Relaxed structures: Ia-3 Sc2O3(110) on Pm-3m CsPbBr3(110)

2 cells of Sc2O3(110) on 3 of CsPbBr3(110), with [001] along [1-11]; the film is strained by +3.5% and +3.5% in the plane and −2.3% along its normal. The learned potential PET-MAD placed the film on the substrate, for up to three pairs of terminations. DFT then relaxed up to 6 Å on each side of the interface, with the rest of the substrate held and the rest of the film rigid, and the same atoms of each slab alone.

The strained slab of Ia-3 Sc2O3(110) alone (144 O and 96 Sc atoms), relaxed in r2SCAN+rVV10:
240
Lattice="5.8804 8.3162 0 -11.7609 8.3162 0 0 0 33.6" pbc="T T F"
O -5.768 10.134 7.295
O 3.052 10.134 7.295
O -11.385 8.714 7.368
O -2.564 8.714 7.368
Sc -6.089 5.827 7.486
Sc 2.731 5.827 7.486
O -4.013 5.879 7.462
O -8.161 6.265 7.529
O 0.66 6.265 7.529
O -6.954 14.195 7.462
Sc -3.538 3.776 7.626
Sc -9.531 7.882 7.614
Sc -0.711 7.882 7.614
Sc -6.478 12.093 7.626
O -8.697 12.229 7.638
O 0.124 12.229 7.638
O -1.56 4.093 7.699
O -4.5 12.409 7.699
Sc -0.805 2.099 7.756
Sc -3.746 10.416 7.756
O -8.5 9.146 8.726
O 0.321 9.146 8.726
Sc -3.582 7.352 8.778
Sc -6.522 15.668 8.778
O -5.803 7.209 8.905
O 3.017 7.209 8.905
O 0.603 3.181 9.043
Sc -0.393 5.065 8.99
O -2.337 11.498 9.043
Sc -3.332 13.381 8.99
Sc -6.345 9.283 9.057
Sc 2.476 9.283 9.057
O -1.464 7.011 9.197
O -4.404 15.327 9.197
Sc -9.084 11.175 9.337
Sc -0.263 11.175 9.337
O -1.299 1.114 9.427
O -4.239 9.431 9.427
O -3.929 2.996 9.451
O -6.87 11.312 9.45
O -3.89 6.372 10.622
Sc -9 8.079 10.622
Sc -0.179 8.079 10.622
O -6.831 14.688 10.622
O -1.469 4.114 10.652
O -8.199 6.048 10.745
O 0.622 6.048 10.745
O -4.409 12.43 10.652
Sc -0.222 2.359 10.82
Sc -6.12 6.455 10.843
Sc 2.701 6.455 10.843
Sc -3.163 10.675 10.82
O -5.821 4.355 10.862
O 3 4.355 10.862
Sc -3.576 4.279 11.048
O -6.983 8.509 10.984
O 1.837 8.509 10.984
O -9.853 10.031 10.977
O -1.032 10.031 10.977
Sc -6.516 12.595 11.048
O -1.024 0.977 12.179
O -10.054 7.423 12.24
O -1.233 7.423 12.24
O -3.964 9.293 12.179
Sc -0.664 5.289 12.251
Sc -3.604 13.605 12.251
O -7.078 11.048 12.413
O 1.743 11.048 12.413
Sc -3.366 7.224 12.487
Sc -9.245 11.381 12.488
Sc -0.424 11.381 12.488
Sc -6.306 15.541 12.487
O 0.348 3.403 12.564
O -2.593 11.719 12.564
O -5.497 7.027 12.734
O 3.324 7.027 12.734
Sc -6.064 9.164 12.723
Sc 2.757 9.164 12.723
O -2.766 5.159 12.796
O -5.706 13.475 12.796
Sc -0.204 1.866 13.953
O -5.686 4.399 14.018
O 0.205 5.939 14.016
Sc -3.145 10.182 13.953
O -8.627 12.715 14.018
O -2.735 14.255 14.016
O -9.757 10.103 14.119
O -0.937 10.103 14.119
Sc -3.588 3.795 14.187
Sc -9.444 7.983 14.187
Sc -0.623 7.983 14.187
Sc -6.529 12.111 14.187
O -7.339 8.392 14.254
O 1.481 8.392 14.254
O -2.316 2.014 14.355
Sc -6.53 6.343 14.42
Sc 2.291 6.343 14.42
O -2.827 8.083 14.358
O -5.257 10.33 14.355
O -5.767 16.399 14.358
O 0.101 3.07 15.639
O -2.572 5.021 15.578
O -2.839 11.387 15.639
Sc -9.459 11.563 15.65
Sc -0.638 11.563 15.65
O -5.512 13.338 15.578
O -5.265 7.373 15.811
O 3.555 7.373 15.811
Sc -0.422 5.146 15.886
Sc -6.305 9.307 15.887
Sc 2.516 9.307 15.887
Sc -3.362 13.462 15.886
O -7.344 11.237 15.963
O 1.477 11.237 15.963
Sc -3.149 7.045 16.123
O -9.769 7.222 16.132
O -0.949 7.222 16.132
Sc -6.089 15.361 16.123
O -7.096 5.271 16.195
O 1.724 5.272 16.195
Sc -3.141 3.953 17.352
O -7.354 8.278 17.416
O 1.466 8.278 17.416
O -9.781 10.526 17.415
O -0.96 10.526 17.415
Sc -6.081 12.269 17.352
O -2.329 1.899 17.518
O -5.269 10.215 17.518
Sc -0.227 2.309 17.587
Sc -6.083 6.501 17.585
Sc 2.738 6.501 17.585
Sc -3.167 10.625 17.587
O 0.09 0.189 17.654
O -2.85 8.505 17.654
O -1.055 4.354 17.756
O -3.98 5.895 17.754
Sc -9.467 8.425 17.818
Sc -0.646 8.425 17.818
O -3.995 12.67 17.756
O -6.921 14.211 17.754
O -4.174 3.265 19.038
O -6.904 5.135 18.977
O 1.917 5.135 18.977
Sc -6.545 9.447 19.049
Sc 2.276 9.447 19.049
O -7.114 11.581 19.038
O -1.197 6.89 19.21
O -4.137 15.207 19.21
Sc -3.364 7.223 19.286
Sc -9.246 11.382 19.284
Sc -0.426 11.382 19.284
Sc -6.304 15.539 19.286
O -5.533 7.561 19.361
O 3.288 7.561 19.361
O 0.384 2.869 19.531
Sc -0.184 5.006 19.521
O -2.556 11.185 19.531
Sc -3.124 13.322 19.521
O -8.646 9.317 19.593
O 0.175 9.317 19.593
Sc -6.085 6.024 20.75
Sc 2.736 6.024 20.75
O -11.567 8.557 20.815
O -2.746 8.557 20.815
O -5.675 10.097 20.813
O 3.146 10.097 20.813
O -3.877 5.945 20.916
O -6.817 14.261 20.916
Sc -3.563 3.825 20.985
Sc -9.469 7.953 20.984
Sc -0.648 7.953 20.984
Sc -6.503 12.142 20.985
O -1.459 4.234 21.052
O -4.399 12.55 21.052
Sc -0.649 2.185 21.217
O -8.197 6.172 21.153
O 0.624 6.172 21.153
Sc -3.59 10.501 21.217
O -8.708 12.241 21.155
O 0.113 12.241 21.155
O -5.786 7.239 22.402
O 3.035 7.239 22.402
Sc -3.593 7.411 22.418
Sc 5.228 7.411 22.418
O -8.497 9.193 22.358
O 0.323 9.193 22.358
O 0.616 3.204 22.614
Sc -0.409 5.131 22.649
Sc -6.307 9.306 22.626
Sc 2.514 9.306 22.626
O -2.324 11.52 22.614
Sc -3.349 13.447 22.649
O -1.481 7.061 22.723
O -4.421 15.378 22.723
Sc -9.025 11.162 22.849
Sc -0.205 11.162 22.849
O -3.898 3.039 22.93
O -6.838 11.355 22.93
O -1.225 1.124 22.989
O -4.165 9.44 22.989
O -3.938 6.309 24.143
O -6.878 14.626 24.143
O -1.488 4.095 24.226
O -8.22 6.066 24.244
O 0.601 6.066 24.244
Sc -9.077 8.039 24.154
Sc -0.256 8.039 24.154
O -4.428 12.412 24.226
Sc -6.135 6.471 24.375
Sc 2.686 6.471 24.375
Sc -0.206 2.362 24.488
O -5.774 4.323 24.46
O 3.046 4.323 24.46
O -6.956 8.495 24.46
O 1.865 8.495 24.46
Sc -3.146 10.678 24.488
O -9.874 10.055 24.567
O -1.054 10.055 24.567
Sc -3.591 4.159 24.76
Sc -6.532 12.475 24.76
Sc -0.781 5.275 25.73
O -10.135 7.348 25.713
O -1.314 7.348 25.713
Sc -3.721 13.592 25.73
O -1.075 1.009 25.757
O -4.015 9.325 25.757
Sc -3.379 7.128 25.874
Sc -9.268 11.387 25.871
Sc -0.448 11.387 25.871
Sc -6.32 15.444 25.874
Sc -5.947 9.132 26.029
Sc 2.873 9.132 26.029
O -7.191 10.893 26.028
O 1.63 10.893 26.028
O 0.568 3.692 26.05
O -2.373 12.009 26.05
O -5.512 7.142 26.218
O 3.309 7.142 26.218
O -2.756 5.227 26.302
O -5.697 13.544 26.302
